Relaxed structures: P6422 TaSi2(10-10) on Fm-3m TiC(100)

3 cells of TaSi2(10-10) on 10 of TiC(100), with [0001] along [01-3]; the film is strained by +4.4% and −4.3% in the plane and −0.1% along its normal. The learned potential PET-MAD placed the film on the substrate, for up to three pairs of terminations. DFT then relaxed up to 6 Å on each side of the interface, with the rest of the substrate held and the rest of the film rigid, and the same atoms of each slab alone.

The interface (60 C, 54 Si, 27 Ta and 60 Ti atoms), relaxed in r2SCAN+rVV10:
201
Lattice="3.0589 6.1178 0 -12.2356 6.1178 0 0 0 38.4" pbc="T T F"
C -0.001 0 7.262
C -6.119 3.059 7.262
C -3.06 3.059 7.262
C -0.001 3.059 7.262
C -9.178 6.118 7.262
C -6.119 6.118 7.262
C -3.06 6.118 7.262
C -0.001 6.118 7.262
C -9.178 9.177 7.262
C -6.119 9.177 7.262
Ti -1.531 1.53 7.363
Ti -7.649 4.589 7.363
Ti -4.59 4.589 7.363
Ti -1.531 4.589 7.363
Ti 1.528 4.589 7.363
Ti -10.708 7.648 7.363
Ti -7.649 7.648 7.363
Ti -4.59 7.648 7.363
Ti -1.531 7.648 7.363
Ti -7.649 10.707 7.363
C -1.531 1.529 9.436
C -7.649 4.588 9.436
C -4.59 4.588 9.436
C -1.531 4.588 9.436
C 1.528 4.588 9.436
C -10.708 7.647 9.436
C -7.649 7.647 9.436
C -4.59 7.647 9.436
C -1.531 7.647 9.436
C -7.649 10.706 9.436
Ti -0.001 0.002 9.452
Ti -6.119 3.061 9.452
Ti -3.06 3.061 9.452
Ti -0.001 3.061 9.452
Ti -9.178 6.12 9.452
Ti -6.119 6.12 9.452
Ti -3.06 6.12 9.452
Ti -0.001 6.12 9.452
Ti -9.178 9.178 9.452
Ti -6.119 9.178 9.452
Ti -1.53 1.532 11.597
C -3.059 3.058 11.589
C 0 3.058 11.589
Ti -7.648 4.591 11.597
Ti -4.589 4.591 11.597
Ti -1.531 4.591 11.597
Ti 1.528 4.591 11.597
C -9.177 6.117 11.589
C -6.118 6.117 11.589
C -3.059 6.117 11.589
C 0 6.117 11.589
C 3.059 6.117 11.589
Ti -10.707 7.649 11.597
Ti -7.648 7.649 11.597
Ti -4.589 7.649 11.597
Ti -1.531 7.649 11.597
C -9.177 9.176 11.589
C -6.118 9.176 11.589
C -3.059 9.176 11.589
Ti -7.648 10.708 11.597
Ti -3.052 3.043 13.729
Ti -6.119 3.064 13.716
C -7.651 4.603 13.747
C -4.587 4.586 13.745
Ti -6.123 6.134 13.719
Ti -3.05 6.112 13.717
Ti 0.003 6.098 13.746
C -1.527 7.635 13.749
C -4.586 7.662 13.733
Ti -6.122 9.204 13.736
Ti 0.002 0.001 13.764
C -1.528 1.517 13.782
Ti 0.003 3.048 13.758
C -1.525 4.574 13.756
C 1.528 4.581 13.793
Ti -9.183 6.133 13.753
C -10.707 7.65 13.772
C -7.65 7.666 13.775
Ti -9.181 9.182 13.762
C -7.648 10.721 13.786
Ti -4.592 4.582 15.802
Ti -1.542 7.614 15.847
Ti -4.575 7.683 15.814
Ti -1.549 1.496 15.901
C -3.08 3.032 15.895
C -6.104 3.079 15.887
Ti -7.621 4.63 15.867
Ti -1.556 4.555 15.887
Ti 1.532 4.565 15.924
C -6.098 6.146 15.858
C -3.063 6.103 15.863
Ti -10.703 7.653 15.931
Ti -7.626 7.69 15.876
C -6.106 9.217 15.937
Ti -7.641 10.73 15.92
C -0.011 3.038 15.981
C -9.16 6.147 15.969
C -0.015 6.084 15.957
C 3.048 6.11 15.985
C -9.159 9.19 15.981
Ti -3.14 2.989 17.926
Ti -6.102 3.053 17.949
Ti -3.129 6.121 17.891
Ti -5.996 6.258 17.874
Ti -0.069 3.044 18.036
Ti -0.057 6.041 18.017
Ti -9.112 6.148 18.021
C -4.543 7.697 17.997
Ti -6.027 9.236 18.001
C -1.613 4.509 18.106
C -7.588 4.645 18.069
Ti 3.013 6.115 18.056
C -1.576 7.589 18.119
C -10.7 7.658 18.102
Ti -9.103 9.19 18.067
C -1.62 1.46 18.216
C -7.618 10.732 18.245
C -4.584 4.61 18.293
C 1.514 4.572 18.268
C -7.527 7.723 18.251
Si -1.839 6.973 19.93
Ta -6.918 5.079 20.013
Si -2.123 1.617 20.12
Ta -2.392 4.412 20.129
Si -7.673 11.111 20.145
Si 1.665 4.243 20.178
Ta -10.695 7.674 20.155
Si -6.782 7.749 20.218
Si -3.38 8.857 20.604
Si -0.363 2.883 21.209
Si -8.696 6.509 21.207
Si -4.712 4.483 21.277
Ta -0.343 5.465 21.732
Ta 2.636 6.175 21.783
Ta -8.603 9.198 21.779
Ta -5.603 9.954 21.784
Ta -4.55 6.983 21.878
Ta -1.312 8.255 22.046
Si -2.38 3.69 22.721
Si -6.617 5.501 22.7
Si -10.627 7.677 22.741
Si -6.565 8.021 23.228
Si -7.632 11.216 23.238
Si 1.679 4.136 23.255
Si -2.445 6.154 23.276
Si 0.656 7.251 23.322
Si -3.521 9.11 23.303
Ta -0.378 2.627 23.989
Ta -4.51 4.58 24
Ta -8.621 6.588 23.971
Si -0.429 5.201 24.531
Si -8.6 9.201 24.544
Si -5.531 10.123 24.53
Si 2.669 6.131 24.561
Si -4.54 7.147 24.576
Si -1.404 8.155 24.633
Si -2.437 3.598 25.298
Si -6.563 5.598 25.29
Si -10.61 7.657 25.308
Ta 1.625 4.102 26.015
Ta -2.453 6.141 26.015
Ta 0.588 7.13 26.018
Ta -6.532 8.181 26.015
Ta -3.49 9.17 26.018
Ta -7.569 11.209 26.018
Si -0.422 2.559 26.754
Si -4.501 4.598 26.754
Si -8.579 6.638 26.754
Si -0.401 5.074 27.394
Si 2.614 6.159 27.392
Si -4.48 7.113 27.394
Si -1.464 8.198 27.392
Si -8.558 9.152 27.394
Si -5.543 10.237 27.392
Ta -2.462 3.575 28.028
Ta -6.54 5.615 28.028
Ta -10.619 7.654 28.028
Si 1.566 4.136 28.668
Si -2.512 6.176 28.668
Si 0.643 7.093 28.666
Si -6.591 8.215 28.668
Si -3.436 9.132 28.666
Si -7.514 11.171 28.666
Si -0.425 2.557 29.414
Si -4.503 4.596 29.414
Si -8.582 6.635 29.414
Ta -0.47 5.128 30.092
Ta 2.68 6.1 30.09
Ta -4.548 7.168 30.092
Ta -1.398 8.139 30.09
Ta -8.627 9.207 30.092
Ta -5.477 10.178 30.09
Si -2.469 3.576 30.747
Si -6.547 5.615 30.747
Si -10.626 7.655 30.747
Si -2.265 1.139 31.249
Si -6.344 3.178 31.249
Si 1.413 3.968 31.246
Si -10.422 5.217 31.249
Si -2.665 6.007 31.246
Si -6.744 8.047 31.246

The strained slab of P6422 TaSi2(10-10) alone (54 Si and 27 Ta atoms), relaxed in r2SCAN+rVV10:
81
Lattice="3.0589 6.1178 0 -12.2356 6.1178 0 0 0 25.6" pbc="T T F"
Ta -2.445 3.583 7.197
Ta -6.523 5.623 7.197
Ta -10.595 7.671 7.196
Si 1.679 4.008 7.572
Si -2.397 6.043 7.567
Si 0.564 7.242 7.571
Si -6.484 8.081 7.571
Si -3.515 9.283 7.573
Si -7.577 11.332 7.577
Si -0.404 2.563 8.284
Si -4.484 4.602 8.287
Si -8.562 6.641 8.286
Ta -0.371 5.12 8.97
Ta 2.616 6.125 8.968
Ta -4.449 7.16 8.966
Ta -1.463 8.165 8.969
Ta -8.528 9.199 8.969
Ta -5.544 10.203 8.97
Si -2.446 3.584 9.782
Si -6.526 5.622 9.782
Si -10.602 7.663 9.782
Si 1.673 4.061 10.387
Si -2.406 6.1 10.386
Si 0.573 7.186 10.386
Si -6.484 8.139 10.387
Si -3.507 9.226 10.387
Si -7.585 11.265 10.387
Ta -0.406 2.564 11.077
Ta -4.485 4.604 11.077
Ta -8.563 6.643 11.079
Si -0.414 5.143 11.686
Si 2.659 6.104 11.686
Si -4.493 7.182 11.686
Si -1.419 8.143 11.686
Si -8.572 9.221 11.686
Si -5.498 10.182 11.686
Si -2.446 3.584 12.412
Si -6.525 5.622 12.412
Si -10.604 7.663 12.412
Ta 1.641 4.109 13.128
Ta -2.438 6.148 13.128
Ta 0.604 7.137 13.131
Ta -6.516 8.188 13.128
Ta -3.474 9.177 13.131
Ta -7.553 11.216 13.131
Si -0.406 2.566 13.868
Si -4.485 4.605 13.868
Si -8.564 6.645 13.868
Si -0.385 5.081 14.508
Si 2.63 6.166 14.506
Si -4.464 7.12 14.508
Si -1.449 8.205 14.506
Si -8.542 9.159 14.508
Si -5.527 10.244 14.506
Ta -2.446 3.582 15.142
Ta -6.524 5.622 15.142
Ta -10.603 7.661 15.142
Si 1.582 4.143 15.782
Si -2.496 6.183 15.782
Si 0.659 7.1 15.78
Si -6.575 8.222 15.782
Si -3.42 9.139 15.78
Si -7.498 11.178 15.78
Si -0.409 2.564 16.528
Si -4.488 4.603 16.528
Si -8.566 6.642 16.528
Ta -0.454 5.136 17.206
Ta 2.696 6.107 17.204
Ta -4.532 7.175 17.206
Ta -1.383 8.146 17.204
Ta -8.611 9.214 17.206
Ta -5.461 10.185 17.204
Si -2.453 3.583 17.86
Si -6.531 5.622 17.86
Si -10.61 7.662 17.86
Si -2.25 1.145 18.362
Si -6.328 3.185 18.362
Si 1.429 3.975 18.36
Si -10.407 5.224 18.362
Si -2.649 6.014 18.36
Si -6.728 8.054 18.36

The interface (60 C, 54 Si, 27 Ta and 60 Ti atoms), relaxed in r2SCAN+rVV10:
201
Lattice="3.0589 6.1178 0 -12.2356 6.1178 0 0 0 38.4" pbc="T T F"
C -0.001 0 7.259
C -6.119 3.059 7.259
C -3.06 3.059 7.259
C -0.001 3.059 7.259
C -9.178 6.118 7.259
C -6.119 6.118 7.259
C -3.06 6.118 7.259
C -0.001 6.118 7.259
C -9.178 9.177 7.259
C -6.119 9.177 7.259
Ti -1.531 1.53 7.36
Ti -7.649 4.589 7.36
Ti -4.59 4.589 7.36
Ti -1.531 4.589 7.36
Ti 1.528 4.589 7.36
Ti -10.708 7.648 7.36
Ti -7.649 7.648 7.36
Ti -4.59 7.648 7.36
Ti -1.531 7.648 7.36
Ti -7.649 10.707 7.36
Ti -0.001 0.002 9.449
C -1.531 1.529 9.433
Ti -6.119 3.061 9.449
Ti -3.06 3.061 9.449
Ti -0.001 3.061 9.449
C -7.649 4.588 9.433
C -4.59 4.588 9.433
C -1.531 4.588 9.433
C 1.528 4.588 9.433
Ti -9.178 6.12 9.449
Ti -6.119 6.12 9.449
Ti -3.06 6.12 9.449
Ti -0.001 6.12 9.449
C -10.708 7.647 9.433
C -7.649 7.647 9.433
C -4.59 7.647 9.433
C -1.531 7.647 9.433
Ti -9.178 9.178 9.449
Ti -6.119 9.178 9.449
C -7.649 10.706 9.433
Ti -1.53 1.532 11.594
C -3.059 3.058 11.586
C 0 3.058 11.586
Ti -7.648 4.591 11.594
Ti -4.589 4.591 11.594
Ti -1.531 4.591 11.594
Ti 1.528 4.591 11.594
C -9.177 6.117 11.586
C -6.118 6.117 11.586
C -3.059 6.117 11.586
C 0 6.117 11.586
C 3.059 6.117 11.586
Ti -10.707 7.649 11.594
Ti -7.648 7.649 11.594
Ti -4.589 7.649 11.594
Ti -1.531 7.649 11.594
C -9.177 9.176 11.586
C -6.118 9.176 11.586
C -3.059 9.176 11.586
Ti -7.648 10.708 11.594
Ti -0.001 0.01 13.734
Ti -3.068 3.049 13.743
Ti -0.004 3.066 13.743
Ti -9.171 6.128 13.731
Ti -6.118 6.114 13.732
Ti -3.064 6.105 13.746
Ti -0.003 6.116 13.741
C -7.638 7.655 13.742
Ti -9.169 9.192 13.733
Ti -6.12 9.179 13.735
Ti -3.058 9.17 13.736
C -7.642 10.716 13.748
C -1.536 1.533 13.761
C -7.645 4.588 13.764
C -4.595 4.578 13.761
C -1.537 4.582 13.773
C 1.531 4.598 13.756
C -4.59 7.639 13.767
C -1.534 7.638 13.763
C -10.703 7.663 13.757
C 0.014 0.03 15.916
Ti -1.539 1.534 15.884
C -3.084 3.042 15.948
C 0.001 3.07 15.945
Ti -7.646 4.581 15.865
Ti -4.616 4.559 15.89
Ti -1.556 4.57 15.897
Ti 1.544 4.606 15.874
C -9.15 6.138 15.877
C -6.118 6.106 15.934
C -3.082 6.094 15.939
C -0.006 6.103 15.938
Ti -4.602 7.635 15.864
Ti -1.549 7.609 15.895
Ti -10.684 7.685 15.862
Ti -7.627 7.66 15.862
C -9.154 9.206 15.905
C -6.102 9.19 15.946
C -3.087 9.159 15.929
Ti -7.617 10.741 15.87
Ti -9.112 6.161 17.916
Ti -9.123 9.242 17.947
Ti -3.118 3.022 18.018
Ti 0.008 3.069 17.984
Ti -6.121 6.101 17.998
Ti -3.127 6.093 18.006
Ti 0.012 6.075 17.986
Ti -12.191 6.183 17.95
C -7.603 7.672 18.003
Ti -3.153 9.113 17.978
Ti -6.104 9.195 18.037
C -7.606 10.792 18.049
C -1.548 1.53 18.088
C -4.656 4.542 18.128
C 1.591 4.616 18.092
C -1.554 7.567 18.087
C -10.654 7.733 18.1
C -1.562 4.526 18.166
C -4.596 7.637 18.192
C -7.672 4.592 18.276
Si -7.75 7.518 19.821
Si -5.081 4.24 19.939
Si -10.357 5.188 19.858
Si -1.658 7.09 19.925
Si -1.681 1.554 19.955
Si 1.911 4.634 19.953
Si -10.315 7.876 20
Si -1.722 4.415 20.092
Ta -7.793 4.744 20.7
Si -5.751 6.394 20.729
Ta -3.804 7.997 21.079
Ta 0.182 0.465 21.312
Ta 0.149 5.76 21.338
Ta -8.196 9.534 21.315
Ta -3.653 2.77 21.365
Si 0.206 3.119 21.91
Si -3.828 5.343 21.957
Si -8.024 7.061 22.162
Si -5.933 8.853 22.518
Si -5.824 3.697 22.627
Si -9.972 5.581 22.562
Si -1.873 6.832 22.612
Si -1.745 1.618 22.682
Si 2.132 4.62 22.662
Ta -1.846 4.226 23.262
Ta -5.909 6.235 23.321
Ta -10.001 8.185 23.319
Si 0.172 0.573 23.949
Si -7.988 4.693 23.946
Si -3.837 7.787 23.88
Si -3.884 2.694 23.982
Si 0.222 5.704 23.968
Si -7.932 9.728 23.964
Si 0.193 3.153 24.577
Si -3.871 5.218 24.631
Si -7.951 7.227 24.678
Ta -1.842 1.61 25.356
Ta -5.921 3.649 25.356
Ta 2.251 4.701 25.353
Ta -9.999 5.689 25.356
Ta -1.828 6.74 25.353
Ta -5.907 8.78 25.353
Si -1.833 4.177 26.103
Si -5.912 6.216 26.103
Si -9.99 8.255 26.103
Si 0.243 0.594 26.75
Si -3.836 2.633 26.75
Si -7.914 4.673 26.75
Si 0.165 5.718 26.753
Si -3.913 7.757 26.753
Si -7.992 9.796 26.753
Ta 0.203 3.155 27.38
Ta -3.876 5.194 27.38
Ta -7.954 7.234 27.38
Si -1.871 1.644 28.047
Si -5.95 3.683 28.047
Si -10.028 5.723 28.047
Si 2.282 4.662 28.05
Si -1.797 6.701 28.05
Si -5.875 8.741 28.05
Si -1.832 4.175 28.655
Si -5.91 6.214 28.655
Si -9.989 8.253 28.655
Ta 0.179 0.577 29.448
Ta -3.9 2.616 29.448
Ta -7.978 4.655 29.448
Ta 0.232 5.737 29.454
Ta -3.847 7.776 29.454
Ta -7.926 9.816 29.454
Si 0.204 3.153 30.145
Si -3.874 5.193 30.145
Si -7.953 7.232 30.145
Si -1.898 1.683 30.878
Si -5.977 3.722 30.878
Si 2.322 4.649 30.896
Si -10.055 5.762 30.878
Si -1.756 6.689 30.896
Si -5.835 8.728 30.896
Ta -1.832 4.185 31.244
Ta -5.91 6.225 31.244
Ta -9.989 8.264 31.244

The strained slab of P6422 TaSi2(10-10) alone (54 Si and 27 Ta atoms), relaxed in r2SCAN+rVV10:
81
Lattice="3.0589 6.1178 0 -12.2356 6.1178 0 0 0 25.6" pbc="T T F"
Si -1.626 1.786 7.149
Si -5.705 3.825 7.149
Si -9.783 5.864 7.149
Si 2.051 4.536 7.151
Si -2.027 6.576 7.15
Si -6.106 8.614 7.151
Si -1.827 4.181 7.723
Si -5.905 6.22 7.723
Si -9.984 8.259 7.723
Ta 0.249 0.579 8.349
Ta -3.829 2.619 8.349
Ta -7.908 4.658 8.349
Ta 0.176 5.743 8.349
Ta -3.903 7.782 8.349
Ta -7.981 9.821 8.349
Si 0.212 3.161 9.062
Si -3.866 5.2 9.062
Si -7.945 7.239 9.062
Si -1.769 1.627 9.739
Si -5.848 3.666 9.739
Si 2.195 4.696 9.739
Si -9.926 5.706 9.739
Si -1.884 6.735 9.739
Si -5.962 8.774 9.739
Ta -1.827 4.181 10.451
Ta -5.906 6.22 10.451
Ta -9.984 8.26 10.451
Si 0.18 0.62 11.039
Si -3.898 2.659 11.039
Si -7.977 4.698 11.039
Si 0.243 5.704 11.039
Si -3.835 7.744 11.039
Si -7.914 9.783 11.039
Si 0.212 3.161 11.74
Si -3.867 5.2 11.74
Si -7.946 7.24 11.74
Ta -1.835 1.616 12.476
Ta -5.913 3.655 12.476
Ta 2.258 4.707 12.473
Ta -9.992 5.695 12.476
Ta -1.821 6.747 12.473
Ta -5.899 8.786 12.473
Si -1.826 4.183 13.222
Si -5.904 6.222 13.222
Si -9.983 8.262 13.222
Si 0.25 0.6 13.869
Si -3.828 2.64 13.869
Si -7.907 4.679 13.869
Si 0.172 5.724 13.872
Si -3.906 7.763 13.872
Si -7.985 9.802 13.872
Ta 0.21 3.161 14.499
Ta -3.869 5.2 14.499
Ta -7.947 7.24 14.499
Si -1.864 1.65 15.166
Si -5.942 3.69 15.166
Si 2.289 4.668 15.169
Si -10.021 5.729 15.166
Si -1.79 6.707 15.169
Si -5.868 8.747 15.169
Si -1.825 4.181 15.775
Si -5.903 6.22 15.775
Si -9.982 8.259 15.775
Ta 0.186 0.583 16.568
Ta -3.893 2.622 16.568
Ta -7.971 4.662 16.568
Ta 0.239 5.743 16.573
Ta -3.84 7.782 16.573
Ta -7.918 9.822 16.573
Si 0.212 3.159 17.264
Si -3.867 5.199 17.264
Si -7.945 7.238 17.264
Si -1.891 1.689 17.997
Si -5.97 3.728 17.997
Si -10.048 5.768 17.997
Si -1.749 6.695 18.015
Si -5.827 8.734 18.015
Si -9.906 10.773 18.015
Ta -1.825 4.191 18.363
Ta -5.903 6.231 18.363
Ta -9.982 8.27 18.363
